Relaxed structures: amorphous SiO2/HfO2 with an oxide layer of 50% Ba and 50% Mo

Each slab has the added oxide between SiO2 below and HfO2 above. Learned potentials melted, quenched and relaxed it. DFT then relaxed only its middle, for up to 12 steps.

A slab (Ba4Hf24Mo4O112Si24), relaxed in r2SCAN:
168
Lattice="10.5 0 0 0 10.5 0 0 0 30" pbc="T T F"
O 3.506 0.895 5.08
O 6.03 0.002 5.207
O 0.724 1.404 5.23
O 8.492 1.073 5.308
O 3.828 8.836 5.519
Si 4.524 10.298 5.743
Si 2.151 1.126 5.963
Si 9.848 1.529 6.087
O 7.426 4.479 6.136
O 1.508 7.546 6.08
Si 7.138 0.727 6.153
O 4.62 3.964 6.192
O 1.972 4.996 6.289
O 9.909 5.659 6.37
O 9.697 3.078 6.494
Si 2.565 8.672 6.563
O 6.497 2.115 6.723
O 1.912 10.171 6.685
Si 6.124 3.7 6.795
Si 8.919 4.444 6.842
Si 0.924 6.165 6.754
O 2.488 2.455 6.859
Si 3.104 3.962 6.859
O 7.571 10.186 7.336
O 4.598 0.019 7.381
O 9.974 0.565 7.401
O 3.237 8.404 8.038
Si 8.942 10.105 8.219
O 6.092 4.233 8.338
O 3.309 4.565 8.325
O 0.801 6.593 8.323
O 8.658 4.427 8.461
O 9.435 8.549 8.453
Si 4.135 9.627 8.666
Si 7.297 4.622 9.339
Si 10.465 7.557 9.325
O 5.566 9.071 9.261
O 8.857 0.298 9.706
O 3.371 10.497 9.717
Si 3.487 4.196 9.892
O 6.844 6.067 9.966
O 4.147 2.704 10.077
O 1.063 8.365 10.228
Ba 1.168 0.783 10.256
O 4.329 5.458 10.443
O 9.603 6.642 10.361
O 7.434 3.561 10.519
O 2.045 4.143 10.653
Si 5.86 9.3 10.828
Si 5.584 6.295 10.985
Si 8.491 0.119 11.317
O 5.31 0.256 11.272
Si 4.527 1.679 11.328
O 7.41 9.397 11.34
O 5.39 7.855 11.46
O 0.234 2.528 11.839
Si 1.602 8.071 11.818
Si 1.08 3.847 11.949
O 7.919 1.475 11.954
Si 7.165 2.887 11.956
Si 9.769 6.443 11.977
O 2.615 6.924 12.145
O 3.185 1.579 12.235
O 5.593 2.626 12.155
O 9.777 10.246 12.162
O 0.08 5.085 12.304
O 5.883 5.542 12.385
O 1.879 9.54 12.416
O 0.115 7.696 12.525
O 8.338 6.447 12.738
O 7.781 3.928 13.069
O 2.045 3.667 13.33
Si 7.194 5.436 13.361
Si 2.709 2.152 13.698
Hf 0.448 10.02 13.81
Ba 3.661 5.73 14.147
O 5.076 0.074 14.226
O 1.494 1.211 14.225
Ba 6.743 8.595 14.513
O 3.945 2.489 14.665
Ba 9.757 3.013 14.733
O 6.891 2.285 14.792
O 6.687 5.934 14.756
O 9.41 0.036 15.035
O 0.751 8.376 14.99
Mo 5.551 1.361 15.34
O 10.128 5.828 15.438
O 4.228 8.013 15.779
O 6.759 0.025 16.158
Mo 0.127 7.254 16.29
O 2.111 6.382 16.375
O 9.023 8.118 16.534
Hf 8.615 0.157 16.877
O 9.345 1.982 17.04
O 1.853 2.741 16.961
O 5.058 1.888 17.059
Mo 3.125 7.681 17.12
O 1.702 8.678 17.309
O 0.059 6.778 18.148
O 4.112 6.513 18.28
O 9.825 9.781 18.346
O 4.111 9.096 18.466
O 7.421 1.311 18.55
Mo 2.014 2.84 18.631
O 3.725 3.81 18.63
O 7.332 3.813 18.64
O 0.337 4.003 18.626
O 7.261 6.613 18.558
O 7.209 9.138 18.593
Hf 5.671 2.589 18.814
Hf 8.9 7.847 18.81
Hf 9.12 2.58 19.001
Hf 5.644 7.784 19.042
O 3.012 1.362 19.142
O 0.572 1.651 19.276
Hf 7.261 0.002 20.126
O 5.466 1.075 20.133
Hf 7.324 5.205 20.118
Hf 3.737 5.258 20.106
Hf 0.399 5.381 20.116
O 2.092 6.388 20.13
Hf 3.781 10.281 20.08
Hf 0.123 10.394 20.116
O 9.108 6.401 20.261
O 8.966 1.129 20.469
O 5.539 3.857 20.535
O 5.509 6.368 20.453
O 1.943 9.505 20.53
O 2.033 3.869 20.556
O 9.018 3.906 20.604
O 8.997 9.039 20.58
O 5.547 9.088 20.625
O 0.266 5.04 22.236
O 3.751 5.041 22.236
O 7.256 5.04 22.232
O 0.265 10.291 22.24
O 3.76 10.289 22.244
O 7.263 10.29 22.245
O 0.265 2.514 22.439
O 3.763 2.513 22.437
O 7.267 2.515 22.434
O 0.259 7.765 22.431
O 3.759 7.764 22.437
O 7.26 7.764 22.428
Hf 2.013 3.631 22.724
Hf 5.513 3.63 22.718
Hf 9.016 3.629 22.721
Hf 2.009 8.882 22.725
Hf 5.51 8.882 22.728
Hf 9.011 8.882 22.724
Hf 0.265 1.042 23.828
Hf 3.764 1.044 23.827
Hf 7.266 1.047 23.827
Hf 0.259 6.296 23.821
Hf 3.756 6.292 23.822
Hf 7.258 6.294 23.817
O 5.517 2.194 24.247
O 2.01 5.002 24.198
O 5.506 5.001 24.187
O 9.009 5.003 24.188
O 5.511 7.441 24.249
O 9.006 7.444 24.248
O 2.012 10.251 24.199
O 5.513 10.252 24.201
O 9.018 10.251 24.197
O 2.016 2.193 24.255
O 9.014 2.194 24.254
O 2.005 7.444 24.251

A slab (Ba4Hf24Mo4O112Si24), relaxed in r2SCAN:
168
Lattice="10.5 0 0 0 10.5 0 0 0 30" pbc="T T F"
O 4.682 3.587 5.137
O 3.889 1.062 5.222
O 7.399 4.626 5.25
O 5.248 6.187 5.215
O 4.439 8.883 5.312
O 2.062 2.992 5.574
Si 5.783 4.693 5.633
O 0.279 1.008 5.654
O 9.86 3.636 5.826
Si 3.622 2.554 5.861
O 8.658 9.953 5.91
O 9.553 6.292 5.984
Si 5.192 7.603 6.01
Si 4.602 10.347 6.019
Si 0.587 2.57 6.146
Si 8.778 4.847 6.15
O 6.201 0.14 6.186
O 6.732 8.081 6.287
O 0.325 8.695 6.421
Si 10.162 10.208 6.451
Si 7.301 9.563 6.689
Si 10.303 7.266 7.075
O 5.727 4.439 7.225
O 4.367 7.405 7.38
O 3.867 2.398 7.48
O 4.069 10.345 7.564
O 8.222 4.952 7.697
O 1.017 6.368 7.691
O 0.714 2.523 7.762
O 10.142 0.188 8.006
O 9.318 7.638 8.319
O 7.586 9.566 8.292
Si 6.739 4.906 8.383
Si 4.22 1.172 8.506
Si 10.347 1.604 8.773
Si 4.479 6.776 8.853
O 3.239 5.723 9.008
O 5.979 6.19 8.995
O 8.936 2.346 9.058
Si 1.636 5.97 9.14
O 5.69 1.346 9.199
Si 8.502 8.648 9.278
O 6.859 3.902 9.611
O 3.206 0.97 9.752
O 0.96 4.658 9.853
O 4.293 7.884 10.005
O 1.327 7.223 10.135
O 0.59 1.423 10.17
Si 8.142 3.154 10.216
O 7.539 7.862 10.335
O 9.482 9.488 10.281
Si 6.155 1.173 10.766
O 9.079 4.265 10.938
O 6.501 10.131 11.02
O 7.45 2.051 11.184
Si 3.482 0.746 11.344
Si 0.162 4.471 11.276
Si 4.116 8.176 11.585
Si 6.965 8.706 11.61
O 4.86 1.537 11.685
O 3.641 9.698 11.742
Si 0.708 1.563 11.774
Si 1.302 7.192 11.766
Si 9.706 9.47 11.899
O 0.499 3.131 12.13
O 2.231 1.256 12.206
O 0.57 5.777 12.167
O 2.887 7.279 12.213
O 5.623 8.013 12.246
O 0.407 8.438 12.283
O 10.177 0.458 12.39
O 8.275 8.999 12.563
O 4.117 1.762 14.911
O 1.267 7.02 14.895
O 1.17 1.746 14.962
O 4.202 6.976 14.988
O 7.924 1.554 15.149
O 7.933 6.793 15.144
Mo 2.662 1.146 15.641
Mo 2.705 6.398 15.662
O 2.683 9.865 15.812
O 2.684 4.621 15.855
O 7.933 4.315 16.349
O 7.942 9.568 16.338
Mo 7.934 0.788 16.66
Ba 0.274 3.636 16.746
Ba 5.086 3.615 16.733
Mo 7.931 6.038 16.66
Ba 0.286 8.871 16.735
Ba 5.091 8.892 16.753
O 6.267 1.203 17.346
O 9.592 1.214 17.349
O 2.69 1.819 17.31
O 9.597 6.461 17.346
O 2.664 7.092 17.322
O 6.275 6.467 17.351
O 0.957 0.039 19.146
O 4.41 0.037 19.148
O 0.865 2.572 19.129
O 4.5 2.571 19.13
O 4.407 5.288 19.146
O 0.862 7.823 19.134
O 4.497 7.82 19.133
O 7.931 0.03 19.184
O 7.929 2.527 19.17
O 0.953 5.29 19.152
O 7.932 5.28 19.188
O 7.933 7.777 19.171
Hf 2.682 1.383 19.439
Hf 2.679 6.634 19.445
Hf 6.186 1.356 19.532
Hf 9.678 1.358 19.53
Hf 6.186 6.606 19.532
Hf 9.678 6.607 19.535
Hf 7.93 3.926 20.704
Hf 0.933 3.963 20.698
Hf 4.429 3.964 20.696
Hf 0.933 9.215 20.696
Hf 4.43 9.214 20.698
Hf 7.932 9.176 20.702
O 2.682 2.824 20.875
O 2.682 8.075 20.88
O 6.179 2.829 20.97
O 9.681 2.829 20.969
O 6.182 8.079 20.97
O 9.682 8.079 20.973
O 2.684 0.114 21.125
O 6.165 0.097 21.145
O 9.699 0.096 21.141
O 6.162 5.346 21.146
O 9.696 5.346 21.147
O 2.681 5.363 21.127
O 0.928 4.208 22.829
O 4.427 4.208 22.828
O 7.922 4.21 22.831
O 0.938 9.459 22.825
O 4.439 9.458 22.83
O 7.933 9.46 22.826
O 0.931 1.488 23.019
O 4.432 1.486 23.026
O 7.931 1.49 23.023
O 0.932 6.737 23.023
O 4.434 6.737 23.025
O 7.933 6.738 23.024
Hf 2.681 0.374 23.309
Hf 6.182 0.373 23.312
Hf 9.681 0.375 23.305
Hf 2.682 5.624 23.31
Hf 6.181 5.623 23.313
Hf 9.681 5.624 23.312
Hf 0.928 2.959 24.412
Hf 4.428 2.961 24.414
Hf 7.928 2.96 24.416
Hf 0.935 8.212 24.411
Hf 4.436 8.211 24.415
Hf 7.935 8.211 24.413
O 2.676 1.816 24.835
O 6.18 1.813 24.84
O 9.681 1.812 24.836
O 2.677 4.258 24.786
O 6.172 4.255 24.789
O 9.674 4.255 24.785
O 2.684 7.067 24.835
O 6.186 7.063 24.84
O 9.685 7.065 24.839
O 2.686 9.509 24.786
O 6.187 9.507 24.788
O 9.684 9.507 24.778

A slab (Ba4Hf24Mo4O112Si24), relaxed in r2SCAN:
168
Lattice="10.5 0 0 0 10.5 0 0 0 30" pbc="T T F"
O 6.951 3.549 5.087
O 6.337 0.711 5.157
O 8.089 6.135 5.413
O 4.456 2.57 5.458
O 9.718 8.455 5.47
Si 6.037 2.273 5.599
O 7.079 8.586 5.639
O 1.895 8.942 5.621
O 0.237 0.528 5.764
Si 8.378 7.651 6.005
O 2.039 2.406 6.094
Si 7.242 4.876 6.06
O 3.613 6.975 6.149
Si 0.393 9.435 6.063
O 4.548 9.423 6.129
Si 6.135 9.835 6.079
O 5.799 5.492 6.453
Si 3.227 8.515 6.476
O 9.952 2.892 6.585
Si 0.662 1.818 6.67
Si 3.451 2.865 6.713
O 3.433 4.455 6.996
Si 4.321 5.8 7.019
O 6.229 2.314 7.196
O 8.01 4.345 7.404
O 8.595 7.397 7.592
O 6.647 10.227 7.576
O 0.296 9.447 7.676
Si 8.977 3.139 7.868
O 3.767 2.085 8.131
O 2.76 8.645 8.05
Si 6.831 1.205 8.197
O 0.946 1.65 8.281
O 8.358 1.677 8.299
O 4.397 6.359 8.516
Si 1.286 8.733 8.738
O 0.512 7.299 8.915
Si 9.363 7.25 9.027
O 9.931 3.555 9.085
O 5.938 1.319 9.54
Si 0.777 2.751 9.48
Si 4.438 2.006 9.63
O 1.836 3.966 9.699
O 8.927 5.932 9.826
O 8.902 8.523 9.942
O 1.272 9.645 10.047
Si 4.244 6.742 10.062
O 4.718 3.465 10.219
O 4.891 8.221 10.325
O 2.656 6.5 10.412
O 3.651 1.163 10.772
O 0.813 1.809 10.781
Si 1.901 5.111 10.889
Si 0.8 0.235 11.144
O 5.075 5.789 11.057
Si 9.28 5.14 11.237
O 7.032 9.807 11.23
Si 8.619 9.326 11.291
O 8.807 3.657 11.404
O 9.697 0.019 11.474
O 0.417 5.376 11.454
Si 4.572 4.343 11.595
Si 5.675 8.887 11.584
O 2.959 4.467 11.971
O 1.89 0.006 12.319
Si 3.459 0.519 12.294
Ba 7.265 2.145 12.387
O 8.439 5.978 12.379
O 4.59 9.797 12.355
O 6.292 7.721 12.54
O 8.764 8.515 12.688
O 5.369 3.791 12.833
Si 7.78 7.259 13.018
O 3.706 1.34 13.621
O 7.708 7.108 14.631
O 2.243 5.796 14.711
Ba 3.667 3.65 14.863
O 7.422 1.789 14.97
O 1.528 8.608 15.23
O 5.18 8.028 15.703
Ba 3.63 10.13 15.814
O 5.66 5.269 15.888
Mo 6.391 6.821 15.941
Mo 1.602 6.945 15.873
O 10.136 1.099 16.025
O 10.451 6.622 16.315
Ba 9.431 9.025 16.408
O 5.156 1.888 16.486
Mo 6.91 1.858 16.629
O 1.223 3.213 16.993
O 7.434 0.236 17.28
O 7.59 3.384 17.299
O 2.628 7.07 17.333
Mo 0.465 1.709 17.429
O 7.358 7.2 17.36
O 1.801 0.432 17.479
O 9.486 1.584 18.651
O 8.963 8.887 19.036
O 3.701 9.015 19.11
O 6.655 1.911 19.234
O 3.732 1.964 19.189
O 3.692 5.347 19.2
O 6.401 5.469 19.229
O 8.902 5.491 19.163
O 1.2 8.892 19.24
O 1.216 5.398 19.276
O 6.461 8.933 19.294
O 1.28 1.996 19.372
Hf 7.633 3.863 19.368
Hf 7.687 0.068 19.45
Hf 2.487 7.158 19.45
Hf 7.711 7.178 19.54
Hf 2.522 0.148 19.561
Hf 2.546 3.709 19.658
Hf 5.129 1.93 20.704
O 9.17 3.532 20.684
Hf 5.047 5.439 20.74
Hf 10.316 5.425 20.681
Hf 5.041 8.945 20.723
Hf 10.329 8.896 20.692
Hf 10.323 1.886 20.76
O 9.157 0.201 20.866
O 3.922 7.203 20.907
O 3.952 0.201 21.011
O 9.175 7.203 20.966
O 3.936 3.662 21.089
O 6.459 3.7 21.118
O 1.207 0.153 21.168
O 6.463 0.189 21.154
O 1.183 3.69 21.219
O 1.194 7.166 21.152
O 6.446 7.162 21.183
O 0.048 1.927 22.843
O 5.296 1.928 22.85
O 0.048 5.428 22.845
O 0.048 8.927 22.845
O 5.298 8.927 22.85
O 5.297 5.427 22.851
O 2.575 1.922 23.045
O 7.823 1.923 23.046
O 2.575 5.423 23.044
O 7.824 5.423 23.045
O 2.576 8.923 23.042
O 7.825 8.922 23.046
Hf 1.463 0.172 23.329
Hf 6.712 0.172 23.334
Hf 1.462 3.673 23.328
Hf 6.711 3.673 23.334
Hf 1.462 7.173 23.328
Hf 6.712 7.173 23.334
Hf 4.048 1.921 24.435
Hf 9.3 1.922 24.429
Hf 4.047 5.422 24.434
Hf 9.299 5.422 24.43
Hf 4.047 8.921 24.433
Hf 9.3 8.921 24.432
O 0.095 0.176 24.802
O 5.343 0.174 24.806
O 0.095 3.674 24.8
O 5.343 3.674 24.808
O 0.096 7.175 24.802
O 5.343 7.175 24.808
O 2.903 0.172 24.857
O 8.155 0.172 24.857
O 2.902 3.673 24.856
O 8.155 3.673 24.856
O 2.902 7.172 24.855
O 8.154 7.172 24.859

A slab (Ba4Hf24Mo4O112Si24), relaxed in r2SCAN:
168
Lattice="10.5 0 0 0 10.5 0 0 0 30" pbc="T T F"
O 7.549 8.555 5.063
O 9.002 6.321 5.244
O 10.416 8.448 5.2
O 5.518 10.246 5.407
O 6.22 2.295 5.594
Si 8.935 7.883 5.604
O 3.552 1.296 5.704
O 8.865 1.651 5.787
O 2.268 9.375 5.816
O 0.997 1.225 5.933
O 2.024 6.709 5.857
O 0.493 4.634 6.003
Si 5.123 1.172 6.085
O 8.237 4.099 6.054
Si 1.264 8.144 6.103
Si 6.49 9.203 6.142
Si 2.34 0.419 6.339
Si 7.66 2.62 6.306
Si 9.44 5.14 6.272
Si 1.809 5.321 6.723
Si 10.136 1.412 6.758
O 3.163 4.462 7.025
O 5.609 8.139 6.997
O 8.773 8.165 7.212
O 7.305 10.165 7.19
O 9.89 0.076 7.636
O 5.156 1.197 7.722
O 9.471 5.821 7.75
O 0.75 8.021 7.652
O 10.246 2.674 7.786
O 2.434 0.303 7.948
O 7.465 2.416 7.911
Si 8.641 9.618 7.914
O 1.423 5.681 8.276
O 5.323 3.706 8.423
Si 4.047 4.688 8.417
O 4.529 6.225 8.429
Si 0.167 6.698 8.449
Si 5.025 7.752 8.473
Si 6.013 2.256 8.619
O 3.753 8.69 8.89
Si 2.846 9.955 9.254
Si 10.482 2.581 9.4
O 8.42 9.453 9.494
O 6.209 7.945 9.566
O 3.257 4.616 9.834
O 0.926 1.359 9.874
O 0.814 3.825 9.967
O 10.248 6.971 9.953
O 6.171 1.779 10.134
O 3.744 0.459 10.16
O 9.087 2.382 10.205
O 1.542 9.504 10.162
Si 7.31 8.729 10.447
Si 2.177 3.987 10.85
Si 0.952 0.248 11.063
O 6.59 9.882 11.314
O 3.036 2.74 11.406
Si 9.645 7.1 11.435
O 8.133 7.681 11.372
Si 6.332 0.967 11.53
Si 3.481 1.216 11.567
O 10.018 0.475 11.816
Si 9.147 1.889 11.763
O 2.144 0.497 12.17
O 1.569 4.694 12.194
O 0.135 8.188 12.175
O 4.917 1.131 12.348
O 7.636 1.598 12.276
O 9.669 5.724 12.281
O 9.916 3.06 12.567
Si 0.094 4.514 12.918
Mo 0.677 8.253 13.959
O 1.918 7.089 14.28
O 0.109 4.63 14.525
O 1.179 9.825 14.458
O 1.961 2.689 14.667
O 5.87 2.955 14.823
O 5.998 5.87 14.857
O 9.703 7.964 14.864
O 7.432 9.804 14.904
O 4.635 9.59 15.521
O 9.652 2.325 15.566
Mo 0.719 3.033 15.836
Mo 5.869 4.406 15.768
Ba 3.796 1.642 16.133
Mo 6.271 9.698 16.154
Ba 3.474 7.042 16.334
Ba 9.864 10.272 16.367
Ba 9.378 6.075 16.542
O 4.288 4.43 16.561
O 6.361 0.816 17.024
O 1.274 1.617 17.012
O 1.011 4.431 17.031
O 7.143 4.433 17.133
O 1.08 8.123 17.075
O 6.583 8.189 17.073
O 2.707 2.9 18.831
O 2.553 6.389 18.794
O 2.536 9.982 18.827
O 0.016 6.312 18.93
O 5.258 6.442 18.881
O 7.808 6.484 18.887
O 7.8 9.83 18.869
O 0.014 10.037 18.894
O 0.085 2.916 18.996
O 5.609 2.866 18.953
Hf 1.306 8.194 18.992
O 5.234 9.816 18.952
Hf 6.459 0.964 19.14
Hf 1.399 4.649 19.138
Hf 6.506 4.816 19.082
Hf 1.416 1.211 19.177
Hf 6.61 8.139 19.269
O 8.107 1.374 20.231
O 8.095 4.452 20.263
Hf 4.029 2.922 20.402
Hf 3.89 6.423 20.423
Hf 9.212 6.419 20.423
Hf 3.853 9.881 20.444
Hf 9.211 9.91 20.401
Hf 9.371 2.915 20.524
O 2.836 4.639 20.64
O 2.79 8.149 20.594
O 2.838 1.201 20.68
O 8.054 8.167 20.728
O 5.36 4.687 20.85
O 0.041 8.174 20.787
O 0.11 1.136 20.911
O 5.359 1.097 20.87
O 0.117 4.682 20.907
O 5.327 8.12 20.904
O 4.19 2.908 22.561
O 9.442 2.912 22.551
O 4.191 6.405 22.561
O 9.443 6.404 22.551
O 4.195 9.905 22.559
O 9.446 9.904 22.551
O 1.472 9.901 22.75
O 1.47 2.9 22.753
O 6.717 2.904 22.756
O 1.47 6.4 22.755
O 6.719 6.403 22.757
O 6.72 9.903 22.752
Hf 0.36 1.149 23.035
Hf 5.607 1.153 23.045
Hf 0.356 4.651 23.038
Hf 5.605 4.654 23.046
Hf 0.36 8.149 23.036
Hf 5.608 8.154 23.044
Hf 2.941 2.899 24.145
Hf 8.195 2.903 24.139
Hf 2.942 6.399 24.145
Hf 8.196 6.401 24.14
Hf 2.942 9.899 24.142
Hf 8.196 9.902 24.137
O 4.238 1.153 24.516
O 9.49 1.155 24.505
O 4.235 4.654 24.519
O 9.488 4.655 24.512
O 4.238 8.152 24.516
O 9.49 8.152 24.507
O 1.796 1.148 24.566
O 7.05 1.152 24.566
O 1.795 4.648 24.568
O 7.048 4.653 24.569
O 1.796 8.151 24.567
O 7.049 8.154 24.567

A slab (Ba4Hf24Mo4O112Si24), relaxed in r2SCAN:
168
Lattice="10.5 0 0 0 10.5 0 0 0 30" pbc="T T F"
O 5.884 4.93 5.107
O 6.747 2.186 5.194
O 7.482 9.965 5.26
O 4.007 6.961 5.392
O 6.456 7.503 5.405
O 4.28 2.982 5.556
O 2.08 8.963 5.6
O 2.395 1.121 5.676
O 1.597 6.34 5.729
Si 5.82 3.424 5.763
O 1.711 3.65 5.76
Si 5.43 6.338 5.835
Si 7.099 0.85 6.06
Si 2.645 7.499 6.081
O 8.898 7.745 6.118
Si 7.484 8.54 6.071
Si 2.865 2.581 6.196
O 9.919 5.189 6.179
Si 1.023 4.974 6.371
Si 1.762 10.338 6.43
O 0.201 0.15 6.76
O 5.765 0.5 6.96
Si 9.241 6.435 7.008
O 8.332 1.097 7.08
O 6.34 3.605 7.304
O 5.428 6.012 7.45
O 7.07 8.876 7.62
O 7.943 5.783 7.7
O 2.886 7.628 7.686
O 3.097 2.569 7.796
Si 9.657 0.679 7.89
O 2.472 10.2 7.874
O 1.308 4.886 7.973
Si 6.574 5.019 8.087
O 10.321 6.966 8.13
Si 6.027 9.979 8.21
Si 3.154 8.936 8.608
O 10.076 2.051 8.684
O 4.735 9.194 8.738
Si 2.35 3.754 8.753
O 9.224 10.092 8.995
O 6.74 0.082 9.532
O 7.658 3.092 9.622
O 3.39 4.678 9.566
O 6.28 5.11 9.686
Si 0.138 6.987 9.758
Si 9.155 2.532 9.929
O 1.66 2.831 9.864
O 2.748 8.896 10.139
O 1.493 6.285 10.241
O 0.228 8.516 10.29
Si 8.218 10.362 10.272
O 9.911 3.763 10.586
O 9.413 6.315 10.616
Si 6.793 3.942 10.727
O 1.181 0.438 10.798
Si 2.89 5.635 10.827
O 8.794 1.278 10.915
Si 1.435 9.357 10.942
Ba 6.128 7.639 11.017
Si 1.887 1.87 11.129
O 4.013 6.629 11.268
O 3.471 1.676 11.361
O 5.674 3.133 11.497
Si 9.392 4.966 11.527
O 8.056 9.342 11.456
O 7.794 4.698 11.796
O 2.42 4.71 12.095
O 1.112 2.49 12.415
O 1.708 9.002 12.492
O 5.49 0.3 12.595
Mo 4.807 1.868 12.734
O 10.351 4.853 12.813
Si 1.273 4.019 13.005
Ba 7.982 0.295 13.787
O 9.973 7.547 13.776
O 3.566 1.878 13.966
O 6.092 2.537 14.044
Mo 0.758 8.659 14.068
O 1.668 3.943 14.546
O 10.416 10.07 14.657
O 1.751 7.964 15.316
O 6.03 0.603 15.674
Si 5.944 2.209 15.69
O 7.472 9.102 15.672
Hf 2.609 2.7 15.858
O 6.037 5.351 16.116
O 4.562 2.819 16.244
O 1.73 1.054 16.304
O 7.3 2.772 16.456
Ba 9.247 7.528 16.53
O 8.874 4.952 16.693
Ba 3.317 6.606 17.104
O 4.949 8.876 17.121
Mo 6.483 9.66 17.092
Mo 7.146 4.826 17.318
O 9.966 2.292 17.439
O 1.978 3.844 17.366
Hf 0.673 0.609 17.915
O 0.645 6.29 17.869
O 0.336 9.142 17.869
Hf 0.108 4.377 17.959
O 6.65 0.678 18.159
Hf 8.123 2.075 18.345
O 7.514 8.694 18.27
O 7.125 6.193 18.406
O 6.316 3.64 18.578
O 9.27 0.577 19.125
O 2.211 0.823 19.095
O 8.763 3.914 19.072
O 2.617 7.661 19.266
Hf 0.616 7.884 19.393
O 0.634 4.22 19.897
O 9.382 7.049 19.879
O 5.464 7.788 20.007
Hf 7.447 7.608 20.096
O 4.191 5.292 20.155
O 4.3 2.665 20.527
Hf 5.816 4.065 20.504
Hf 2.544 4.174 20.643
Hf 3.247 0.912 20.722
O 0.44 9.446 20.713
Hf 3.764 7.527 20.84
Hf 9.234 3.93 21.035
Hf 9.421 0.129 21.067
O 7.232 2.762 21.122
O 7.148 5.658 21.129
O 9.678 2.15 21.194
O 7.798 9.369 21.16
O 3.353 9.466 21.228
O 1.922 2.312 21.293
O 2.043 5.983 21.288
O 0.34 0.638 22.81
O 5.591 0.635 22.812
O 0.336 4.125 22.821
O 5.587 4.125 22.814
O 0.339 7.624 22.81
O 5.59 7.626 22.808
O 2.865 0.628 23.001
O 8.115 0.632 23.009
O 2.861 4.124 23.014
O 8.112 4.129 23.017
O 2.861 7.622 22.999
O 8.112 7.63 23.006
Hf 1.745 2.376 23.3
Hf 6.997 2.379 23.302
Hf 1.744 5.873 23.299
Hf 6.997 5.878 23.297
Hf 1.749 9.376 23.287
Hf 6.999 9.38 23.296
Hf 4.331 0.625 24.392
Hf 9.584 0.629 24.395
Hf 4.332 4.123 24.397
Hf 9.58 4.128 24.404
Hf 4.329 7.623 24.387
Hf 9.581 7.628 24.392
O 0.373 2.375 24.774
O 3.181 2.371 24.826
O 5.621 2.377 24.771
O 8.433 2.378 24.831
O 0.371 5.88 24.771
O 3.182 5.878 24.823
O 5.62 5.877 24.764
O 8.431 5.883 24.825
O 0.372 9.38 24.755
O 3.182 9.373 24.813
O 5.62 9.376 24.759
O 8.433 9.379 24.823
